Relaxed structures: Fm-3m Rh2P(110) on I-42m V3S(110)

4 cells of Rh2P(110) on 3 of V3S(110), with [1-12] along [1-1-1]; the film is strained by +4.5% and +0.7% in the plane and −2.6% along its normal. The learned potential PET-MAD placed the film on the substrate, for up to three pairs of terminations. DFT then relaxed up to 6 Å on each side of the interface, with the rest of the substrate held and the rest of the film rigid, and the same atoms of each slab alone.

The interface (24 P, 48 Rh, 24 S and 72 V atoms), relaxed in r2SCAN+rVV10:
168
Lattice="-2.2606 6.6343 0 -11.303 -6.6343 0 0 0 35.84" pbc="T T F"
V -10.336 -0.004 6.526
V -5.815 -0.004 6.526
V -1.294 -0.004 6.526
S -11.242 -4.771 6.658
S -8.978 -1.87 6.654
S -4.457 -1.87 6.654
S -8.982 1.863 6.658
S -4.461 1.863 6.658
S -2.196 4.764 6.654
V -9.004 -4.208 6.826
V -11.262 -2.432 6.831
V -6.741 -2.432 6.831
V -6.744 2.426 6.826
V -2.222 2.426 6.826
V -4.48 4.202 6.831
V -12.384 -0.005 7.621
V -7.863 -0.005 7.621
V -3.341 -0.005 7.621
V -10.248 -4.049 8.875
V -12.509 -2.594 8.882
V -7.988 -2.594 8.882
V -10.183 -1.244 8.866
V -5.662 -1.244 8.866
V -10.184 1.239 8.865
V -5.662 1.239 8.865
V -1.141 1.239 8.865
V -7.987 2.585 8.875
V -3.466 2.585 8.875
V -5.728 4.04 8.882
V -3.401 5.39 8.866
V -12.337 -0.001 10.095
V -7.816 -0.001 10.095
V -3.295 -0.001 10.095
S -11.288 -4.737 10.814
S -9.026 -1.896 10.819
S -4.505 -1.896 10.819
S -9.027 1.897 10.814
S -4.506 1.897 10.814
S -2.244 4.738 10.819
V -9.042 -4.262 11.222
V -11.303 -2.373 11.222
V -6.782 -2.373 11.222
V -6.782 2.373 11.222
V -2.261 2.373 11.222
V -4.521 4.261 11.222
V -10.136 0 11.505
V -5.614 0 11.505
V -1.093 0 11.505
V -12.396 0 12.827
V -7.875 0 12.827
V -3.354 0 12.827
V -11.296 -4.253 13.126
V -9.037 -2.368 13.136
V -4.526 -2.364 13.128
V -9.05 2.377 13.129
V -4.522 2.382 13.127
V -2.251 4.275 13.133
S -9.042 -4.728 13.572
S -11.299 -1.903 13.589
S -6.778 -1.906 13.577
S -6.782 1.917 13.553
S -2.254 1.915 13.556
S -4.509 4.739 13.566
V -10.124 0.009 14.309
V -5.612 0.015 14.279
V -1.078 0.018 14.316
V -3.485 -1.191 15.443
V -3.492 1.217 15.441
V -5.644 2.706 15.438
V -1.116 2.678 15.449
V -10.248 -5.404 15.494
V -7.933 -3.96 15.479
V -10.195 -2.596 15.516
V -5.683 -2.627 15.498
V -12.499 -1.174 15.508
V -7.977 -1.189 15.479
V -7.985 1.231 15.453
V -3.388 4.013 15.473
V -5.621 0.046 16.808
V -10.104 0.006 16.862
V -1.087 0.086 16.864
S -2.365 2.086 17.242
S -6.816 2.02 17.294
S -4.58 4.727 17.289
S -9.03 -4.736 17.399
S -6.787 -1.909 17.416
S -11.351 -1.86 17.467
V -9.089 -2.44 17.768
V -11.23 -4.164 17.943
V -9.058 2.424 17.888
V -4.533 2.459 17.933
V -2.273 4.334 17.876
V -4.509 -2.391 18.034
V -3.515 0.011 17.981
V -7.899 0.08 18.032
V -12.498 0.03 18.187
Rh -1.901 1.501 19.349
Rh -5.401 0.564 19.822
P -3.046 6.071 19.76
Rh -7.59 -2.581 19.949
Rh -9.857 -0.886 19.942
P -9.807 -3.249 20.011
Rh -7.741 2.212 20.035
Rh -3.121 -1.058 20.146
P -5.527 3.063 20.057
Rh -3.299 3.823 20.122
Rh -10.695 -5.41 20.343
P -7.672 -0.133 20.306
Rh -11.132 -2.715 21.8
P -11.187 -0.15 21.765
Rh -2.047 5.57 21.846
Rh -8.79 -4.314 21.87
P -6.577 -3.494 21.928
P -4.311 -0.166 21.914
Rh -2.021 0.68 21.93
Rh -4.381 2.178 21.915
P -2.045 3.029 21.887
Rh -6.612 3.915 21.902
Rh -6.517 -1.028 21.972
Rh -8.891 0.66 22.008
Rh -12.246 0.652 23.73
Rh -3.2 3.925 23.743
P -9.985 -3.497 23.762
Rh -7.742 -2.666 23.797
Rh -10.038 -1.045 23.759
Rh -3.197 -1.039 23.772
P -7.74 -0.213 23.841
P -0.927 -0.217 23.781
Rh -5.48 0.638 23.834
Rh -7.723 2.297 23.814
Rh -0.909 2.306 23.797
P -5.464 3.114 23.796
Rh -8.854 -4.347 25.676
P -6.595 -3.511 25.668
Rh -11.119 -2.68 25.677
Rh -6.594 -1.03 25.676
P -11.117 -0.194 25.668
P -4.335 -0.194 25.668
Rh -8.859 0.637 25.677
Rh -2.077 0.637 25.677
Rh -4.333 2.287 25.676
P -2.074 3.123 25.668
Rh -6.598 3.954 25.677
Rh -2.072 5.604 25.676
Rh -7.74 -2.671 27.534
Rh -9.979 -1.037 27.536
Rh -3.198 -1.037 27.536
Rh -12.261 0.647 27.534
Rh -5.48 0.647 27.534
Rh -7.719 2.28 27.536
Rh -0.937 2.28 27.536
Rh -3.219 3.964 27.534
P -9.988 -3.513 27.593
P -7.728 -0.196 27.593
P -0.946 -0.196 27.593
P -5.467 3.121 27.593
Rh -8.837 -4.362 29.388
P -6.597 -3.507 29.375
Rh -11.133 -2.667 29.392
Rh -6.577 -1.045 29.388
P -11.118 -0.19 29.375
P -4.336 -0.19 29.375
Rh -8.873 0.651 29.392
Rh -2.091 0.651 29.392
Rh -4.316 2.272 29.388
P -2.076 3.127 29.375
Rh -6.612 3.968 29.392
Rh -2.055 5.59 29.388

The strained slab of Fm-3m Rh2P(110) alone (24 P and 48 Rh atoms), relaxed in r2SCAN+rVV10:
72
Lattice="-2.2606 6.6343 0 -11.303 -6.6343 0 0 0 22.4" pbc="T T F"
Rh -10.161 -5.931 6.537
P -10.138 -3.461 6.531
Rh -7.9 -2.614 6.537
Rh -10.116 -0.991 6.537
Rh -3.334 -0.991 6.537
P -7.878 -0.144 6.531
P -1.096 -0.144 6.531
Rh -5.64 0.703 6.537
Rh -7.855 2.326 6.537
Rh -1.073 2.326 6.537
P -5.617 3.174 6.531
Rh -3.379 4.021 6.537
P -6.747 -3.46 8.331
P -11.268 -0.143 8.331
P -4.487 -0.143 8.331
P -2.226 3.174 8.331
Rh -9.004 -4.297 8.388
Rh -11.273 -2.624 8.389
Rh -4.491 -2.624 8.389
Rh -6.743 -0.98 8.388
Rh -9.012 0.693 8.389
Rh -2.23 0.693 8.389
Rh -4.483 2.337 8.388
Rh -2.222 5.654 8.388
Rh -10.134 -5.946 10.253
P -10.138 -3.461 10.257
Rh -7.874 -2.628 10.253
Rh -10.142 -0.976 10.253
Rh -3.36 -0.976 10.253
P -7.877 -0.144 10.257
P -1.095 -0.144 10.257
Rh -5.613 0.689 10.253
Rh -7.881 2.341 10.253
Rh -1.099 2.341 10.253
P -5.616 3.174 10.257
Rh -3.353 4.006 10.253
Rh -9.005 -4.295 12.143
P -6.746 -3.459 12.134
Rh -11.27 -2.628 12.143
Rh -4.488 -2.628 12.143
Rh -6.744 -0.978 12.143
P -11.267 -0.142 12.134
P -4.485 -0.142 12.134
Rh -9.009 0.689 12.143
Rh -2.227 0.689 12.143
Rh -4.483 2.339 12.143
P -2.225 3.176 12.134
Rh -2.223 5.656 12.143
Rh -10.151 -5.936 14.001
Rh -7.891 -2.618 14.001
Rh -10.13 -0.985 14.003
Rh -3.348 -0.985 14.003
Rh -5.63 0.699 14.001
Rh -7.869 2.332 14.003
Rh -1.087 2.332 14.003
Rh -3.37 4.016 14.001
P -10.139 -3.461 14.06
P -7.878 -0.144 14.06
P -1.096 -0.144 14.06
P -5.618 3.173 14.06
P -6.747 -3.455 15.842
P -11.269 -0.138 15.842
P -4.487 -0.138 15.842
P -2.226 3.18 15.842
Rh -8.988 -4.31 15.854
Rh -11.284 -2.615 15.858
Rh -4.502 -2.615 15.858
Rh -6.727 -0.993 15.854
Rh -9.023 0.703 15.858
Rh -2.241 0.703 15.858
Rh -4.466 2.324 15.854
Rh -2.206 5.642 15.854
